Relaxed surfaces of As (R-3m)

Miller indices refer to the conventional cell with roughly a = 3.8 Å, c = 10.5 Å. A slab's termination, or an adsorbate's site, needn't be the most stable one. Unless it was free, the lattice is the bulk crystal's, which may come from another functional.

A (01-12) slab (As12), relaxed in r2SCAN+D4:
12
Lattice="3.751 0 0 0 4.2194 0 0 0 28.0952" pbc="T T F"
As 1.875 1.581 7.231
As 0 3.191 7.233
As 1.875 1.098 9.693
As 0 3.673 9.693
As 1.875 1.57 12.786
As 0 3.195 12.787
As 1.875 1.084 15.309
As 0 3.679 15.308
As 1.875 1.556 18.402
As 0 3.201 18.402
As 1.875 1.074 20.864
As 0 3.683 20.862

A (01-12) slab (As16), relaxed in r2SCAN+D4:
16
Lattice="3.751 0 0 0 4.2194 0 0 0 33.6711" pbc="T T F"
As 1.875 2.02 7.227
As 0 3.633 7.227
As 1.875 1.539 9.681
As 0 4.113 9.681
As 1.875 2.014 12.796
As 0 3.636 12.796
As 1.875 1.533 15.322
As 0 4.119 15.322
As 1.875 2.007 18.349
As 0 3.64 18.35
As 1.875 1.525 20.875
As 0 4.123 20.875
As 1.875 2.001 23.99
As 0 3.645 23.99
As 1.875 1.52 26.444
As 0 4.126 26.444

A (0001) slab (As10), relaxed in r2SCAN+D4:
10
Lattice="3.751 0 0 -1.8755 3.2485 0 0 0 29.6389" pbc="T T F"
As 0 0 6.922
As 1.875 1.083 8.217
As 0 2.166 10.565
As 0 0 11.84
As 1.875 1.083 14.181
As 0 2.166 15.458
As 0 0 17.799
As 1.875 1.083 19.074
As 0 2.166 21.422
As 0 0 22.717

A (01-18) slab (As26), relaxed in r2SCAN+D4:
26
Lattice="3.751 0 0 0 9.389 0 0 0 29.6725" pbc="T T F"
As 0 3.121 7.147
As 1.875 4.573 7.892
As 1.875 0.208 8.247
As 0 1.608 9.12
As 0 6.808 9.371
As 1.875 3.779 10.317
As 1.875 8.184 10.273
As 0 5.176 11.201
As 0 0.644 12.129
As 1.875 2.089 12.8
As 1.875 7.022 13.334
As 0 8.414 14.222
As 0 4.086 14.405
As 1.875 5.488 15.267
As 1.875 1.159 15.451
As 0 2.551 16.338
As 0 7.484 16.872
As 1.875 8.929 17.544
As 1.875 4.397 18.471
As 0 1.389 19.399
As 0 5.794 19.356
As 1.875 2.766 20.301
As 1.875 7.965 20.552
As 0 9.365 21.425
As 0 5 21.78
As 1.875 6.452 22.525

A (01-18) slab (As34), relaxed in r2SCAN+D4:
34
Lattice="3.751 0 0 0 9.389 0 0 0 34.6841" pbc="T T F"
As 0 3.134 7.146
As 1.875 4.586 7.912
As 1.875 0.213 8.243
As 0 1.621 9.099
As 0 6.836 9.389
As 1.875 3.796 10.317
As 1.875 8.213 10.29
As 0 5.191 11.205
As 0 0.662 12.2
As 1.875 2.102 12.92
As 1.875 7.037 13.323
As 0 8.44 14.192
As 0 4.134 14.456
As 1.875 5.543 15.305
As 1.875 1.171 15.467
As 0 2.563 16.358
As 0 7.457 17.004
As 1.875 8.905 17.68
As 1.875 4.411 18.326
As 0 5.803 19.217
As 0 1.431 19.379
As 1.875 2.839 20.229
As 1.875 7.922 20.492
As 0 9.325 21.361
As 0 4.872 21.764
As 1.875 6.312 22.484
As 1.875 1.783 23.479
As 0 3.178 24.367
As 0 8.15 24.394
As 1.875 0.138 25.295
As 1.875 5.353 25.585
As 0 6.761 26.442
As 0 2.387 26.772
As 1.875 3.84 27.539

A (11-20) slab (As32), relaxed in r2SCAN+D4:
32
Lattice="6.4969 0 0 -2.1656 7.2425 0 0 0 28.884" pbc="T T F"
As 4.148 4.588 7.433
As 2.349 6.276 7.433
As 5.461 1.306 8.4
As 3.202 2.316 8.4
As 1.09 4.843 8.968
As -1.09 6.021 8.968
As 2.225 1.307 10.53
As -0.059 2.314 10.53
As 4.335 4.793 10.85
As 2.162 6.071 10.85
As 5.414 1.15 12.482
As 3.249 2.472 12.482
As 1.078 4.768 12.665
As -1.078 6.095 12.665
As 2.174 1.191 14.365
As -0.008 2.43 14.365
As 4.339 4.813 14.519
As 2.158 6.051 14.519
As 5.409 1.147 16.219
As 3.254 2.474 16.219
As 1.082 4.771 16.402
As -1.082 6.093 16.402
As 2.169 1.172 18.034
As -0.004 2.449 18.034
As 4.39 4.928 18.354
As 2.107 5.935 18.354
As 5.421 1.222 19.916
As 3.241 2.399 19.916
As 1.129 4.927 20.484
As -1.129 5.937 20.484
As 1.982 0.966 21.451
As 0.183 2.655 21.451

A (02-21) slab (As20), relaxed in r2SCAN+D4 with the first 8 atoms held:
20
Lattice="3.751 0 0 -1.8755 7.323 0 0 0 29.2199" pbc="T T F"
As 0 5.362 11.759
As 1.875 3.942 12.642
As 0 1.46 13.365
As 1.875 0.04 14.248
As 1.875 4.881 14.972
As 0 3.461 15.854
As 1.875 0.98 16.578
As 1.875 6.883 17.461
As 0 3.317 6.962
As 1.875 1.778 7.479
As 1.875 6.215 8.392
As 0 4.732 9.145
As 1.875 1.935 9.968
As 0 0.354 10.499
As 0 4.568 18.721
As 1.875 2.986 19.251
As 0 0.19 20.075
As 0 6.029 20.828
As 1.875 3.143 21.741
As 0 1.605 22.258

A (02-21) slab (As28), relaxed in r2SCAN+D4 with the first 8 atoms held:
28
Lattice="3.751 0 0 -1.8755 7.323 0 0 0 35.6454" pbc="T T F"
As 1.875 4.881 14.972
As 0 3.461 15.854
As 1.875 0.98 16.578
As 1.875 6.883 17.461
As 0 4.401 18.185
As 1.875 2.981 19.067
As 0 0.499 19.791
As 0 6.402 20.674
As 0 3.505 6.994
As 1.875 1.931 7.451
As 1.875 6.303 8.336
As 0 4.872 9.149
As 1.875 2.055 9.915
As 0 0.476 10.439
As 0 5.702 11.946
As 1.875 4.191 12.58
As 0 1.548 13.265
As 1.875 0.136 14.033
As 1.875 3.825 21.612
As 0 2.413 22.38
As 0 7.093 23.066
As 1.875 5.582 23.699
As 0 3.484 25.206
As 1.875 1.906 25.73
As 1.875 6.412 26.496
As 0 4.981 27.309
As 1.875 2.029 28.195
As 0 0.456 28.651

A (01-15) slab (As18), relaxed in r2SCAN+D4 with the first 6 atoms held:
18
Lattice="3.751 0 0 1.8755 6.5135 0 0 0 28.7849" pbc="T T F"
As 3.751 3.092 12.358
As 1.875 4.7 12.815
As 1.875 0.392 14.164
As 3.751 2 14.621
As 1.875 4.205 15.97
As 3.751 5.814 16.427
As 3.751 4.784 7.186
As 1.875 6.333 7.669
As 1.875 2.133 8.787
As 3.751 3.64 9.408
As 1.875 5.877 10.26
As 1.875 0.891 10.913
As 3.751 1.501 17.872
As 1.875 3.029 18.525
As 3.751 5.266 19.377
As 3.751 0.259 19.998
As 1.875 2.573 21.116
As 3.751 4.122 21.598
